Relaxed structures: Fm-3m TiN(100) on P6/mmm YGa2(0001)

5 cells of TiN(100) on 3 of YGa2(0001), with [001] along [11-20]; the film is strained by +2.2% and −1.6% in the plane and +0.1% along its normal. The learned potential PET-MAD placed the film on the substrate, for up to three pairs of terminations. DFT then relaxed up to 6 Å on each side of the interface, with the rest of the substrate held and the rest of the film rigid, and the same atoms of each slab alone.

The interface (18 Ga, 30 N, 30 Ti and 9 Y atoms), relaxed in r2SCAN+rVV10:
87
Lattice="4.1638 0 0 -2.0819 10.8179 0 0 0 38.4" pbc="T T F"
Ga 2.077 1.198 7.689
Ga -0.004 2.399 7.695
Ga -0.005 4.804 7.689
Ga 2.078 6.005 7.695
Ga 2.077 8.41 7.689
Ga -0.004 9.611 7.695
Y 2.082 3.603 9.508
Y 0 7.209 9.508
Y 2.082 10.815 9.508
Ga 2.081 1.201 11.544
Ga -0.001 4.807 11.544
Ga 2.081 8.413 11.544
Ga -0.001 2.402 11.559
Ga 2.081 6.008 11.559
Ga -0.001 9.614 11.559
Y 4.162 0.001 13.518
Y 2.082 3.667 13.591
Y 0.001 7.147 13.579
Ga 0.001 9.623 15.428
Ga 2.083 1.188 15.536
Ga 0.001 2.44 15.523
Ga 2.082 5.977 15.633
Ga 2.083 8.403 15.623
Ga -0.001 4.848 16.069
Y 2.082 10.808 17.549
Y 2.086 3.083 17.7
Y -0.001 7.739 17.692
N 2.079 10.771 19.937
N 2.078 2.202 19.986
N -0.002 8.516 19.986
N -0.004 4.286 20.086
N 2.076 6.422 20.064
Ti -0.003 10.773 20.123
Ti -0.004 2.177 20.186
Ti 2.079 8.549 20.18
Ti 2.076 4.369 20.34
Ti -0.004 6.329 20.318
N -0.004 10.767 22.15
N -0.004 2.105 22.192
Ti 2.079 2.094 22.195
Ti -0.004 8.619 22.184
N 2.079 8.613 22.186
Ti 2.079 10.766 22.165
Ti -0.005 4.243 22.302
N 2.077 4.273 22.279
N -0.004 6.445 22.268
Ti 2.079 6.479 22.294
Ti -0.004 2.1 24.297
N 2.078 2.106 24.342
Ti 2.078 4.276 24.33
Ti -0.004 6.442 24.324
N -0.003 8.611 24.34
Ti 2.078 8.616 24.293
Ti -0.004 10.766 24.286
N 2.078 10.767 24.326
N -0.004 4.271 24.383
N 2.079 6.445 24.378
N -0.003 2.112 26.436
N 2.079 4.276 26.436
N -0.003 6.44 26.436
N 2.079 8.603 26.436
N -0.003 10.767 26.436
Ti 2.078 2.113 26.465
Ti -0.004 4.277 26.465
Ti 2.078 6.44 26.465
Ti -0.004 8.604 26.465
Ti 2.078 10.768 26.465
Ti -0.005 2.112 28.544
Ti 2.077 4.275 28.544
Ti -0.005 6.439 28.544
Ti 2.077 8.602 28.544
Ti -0.005 10.766 28.544
N 2.078 2.111 28.564
N -0.003 4.275 28.564
N 2.078 6.439 28.564
N -0.004 8.602 28.564
N 2.078 10.766 28.564
Ti 2.079 2.11 30.543
Ti -0.003 4.274 30.543
Ti 2.079 6.438 30.543
Ti -0.003 8.601 30.543
Ti 2.079 10.765 30.543
N -0.002 2.114 30.724
N 2.08 4.278 30.724
N -0.002 6.441 30.724
N 2.08 8.605 30.724
N -0.002 10.768 30.724

The strained slab of Fm-3m TiN(100) alone (30 N and 30 Ti atoms), relaxed in r2SCAN+rVV10:
60
Lattice="4.1638 0 0 -2.0819 10.8179 0 0 0 24" pbc="T T F"
N 2.079 2.116 6.668
N -0.003 4.28 6.668
N 2.079 6.444 6.668
N -0.003 8.607 6.668
N 2.079 10.771 6.668
Ti -0.003 2.116 6.834
Ti 2.079 4.28 6.834
Ti -0.003 6.443 6.834
Ti 2.079 8.607 6.834
Ti -0.003 10.77 6.834
N -0.003 2.117 8.815
Ti 2.079 2.116 8.843
Ti -0.003 4.281 8.843
N 2.079 4.28 8.815
N -0.003 6.444 8.815
Ti 2.079 6.443 8.843
Ti -0.003 8.608 8.843
N 2.079 8.607 8.814
N -0.003 10.771 8.815
Ti 2.079 10.771 8.843
Ti -0.002 2.116 10.907
Ti 2.079 4.28 10.907
Ti -0.003 6.443 10.907
Ti 2.079 8.607 10.907
Ti -0.003 10.771 10.907
N 2.079 2.116 10.965
N -0.003 4.28 10.965
N 2.079 6.443 10.965
N -0.003 8.607 10.965
N 2.079 10.771 10.965
N -0.002 2.117 13.043
N 2.08 4.28 13.043
N -0.002 6.444 13.043
N 2.08 8.607 13.043
N -0.002 10.771 13.043
Ti 2.078 2.117 13.073
Ti -0.004 4.281 13.073
Ti 2.078 6.445 13.073
Ti -0.003 8.608 13.073
Ti 2.078 10.772 13.073
Ti -0.004 2.116 15.152
N 2.079 2.115 15.172
N -0.003 4.279 15.172
Ti 2.078 4.279 15.152
Ti -0.004 6.443 15.152
N 2.079 6.443 15.172
N -0.003 8.606 15.172
Ti 2.078 8.607 15.152
Ti -0.004 10.77 15.152
N 2.079 10.77 15.172
Ti 2.08 2.114 17.151
Ti -0.002 4.278 17.151
Ti 2.08 6.442 17.151
Ti -0.002 8.605 17.151
Ti 2.08 10.769 17.151
N -0.001 2.118 17.332
N 2.08 4.282 17.332
N -0.001 6.445 17.332
N 2.081 8.609 17.332
N -0.001 10.772 17.332

The interface (18 Ga, 30 N, 30 Ti and 9 Y atoms), relaxed in r2SCAN+rVV10:
87
Lattice="4.1638 0 0 -2.0819 10.8179 0 0 0 38.4" pbc="T T F"
Y 2.074 3.603 7.585
Y -0.008 7.209 7.585
Y 2.074 10.814 7.585
Ga 2.079 1.2 9.481
Ga -0.002 2.401 9.488
Ga -0.003 4.806 9.481
Ga 2.08 6.006 9.488
Ga 2.079 8.412 9.481
Ga -0.002 9.612 9.488
Y 2.081 3.603 11.539
Y -0.001 7.209 11.539
Y 2.081 10.815 11.539
Ga -0.002 4.804 13.523
Ga 2.081 6.009 13.524
Ga 2.08 1.194 13.564
Ga -0.002 2.396 13.551
Ga 2.082 8.419 13.553
Ga 0 9.614 13.572
Y 2.075 3.623 15.595
Y 0.004 7.188 15.593
Y 4.161 0.005 15.732
Ga 2.078 1.236 17.419
Ga -0.003 4.812 17.44
Ga 2.081 6.007 17.435
Ga -0.001 9.577 17.4
Ga -0.006 2.423 17.871
Ga 2.083 8.395 17.869
N 2.078 0.005 20.247
N -0.002 2.167 20.209
Ti -0.003 4.361 20.227
Ti 2.078 6.464 20.226
N 2.077 8.661 20.206
Ti 4.16 0.006 20.28
Ti 2.08 2.184 20.255
N 2.079 4.316 20.263
N -0.004 6.511 20.262
Ti -0.005 8.643 20.253
Ti 2.078 0.005 22.328
N 4.16 0.005 22.3
Ti -0.003 2.193 22.336
N 2.079 2.173 22.306
N -0.003 4.336 22.305
Ti 2.079 4.345 22.345
Ti -0.004 6.484 22.344
N 2.078 6.492 22.304
Ti 2.078 8.636 22.335
N -0.004 8.655 22.305
Ti 4.16 0.004 24.406
Ti 2.078 2.164 24.419
Ti -0.004 4.334 24.429
Ti 2.078 6.494 24.429
Ti -0.004 8.664 24.418
N 2.078 0.005 24.462
N -0.004 2.169 24.463
N 2.078 4.331 24.472
N -0.004 6.497 24.471
N 2.078 8.659 24.462
N 4.161 0.005 26.55
N 2.079 2.168 26.55
N -0.003 4.332 26.55
N 2.079 6.495 26.55
N -0.003 8.659 26.55
Ti 2.078 0.005 26.579
Ti -0.004 2.169 26.579
Ti 2.078 4.332 26.579
Ti -0.004 6.496 26.579
Ti 2.078 8.66 26.579
N 2.078 0.003 28.679
Ti 4.159 0.004 28.659
N -0.003 2.167 28.679
Ti 2.077 2.167 28.659
Ti -0.005 4.331 28.659
N 2.078 4.331 28.679
N -0.004 6.494 28.679
Ti 2.077 6.495 28.659
Ti -0.005 8.658 28.659
N 2.078 8.658 28.679
Ti 2.079 0.002 30.657
Ti -0.003 2.166 30.657
Ti 2.079 4.33 30.657
Ti -0.003 6.493 30.657
Ti 2.079 8.657 30.657
N 4.162 0.006 30.838
N 2.08 2.17 30.838
N -0.002 4.333 30.838
N 2.08 6.497 30.838
N -0.002 8.66 30.838
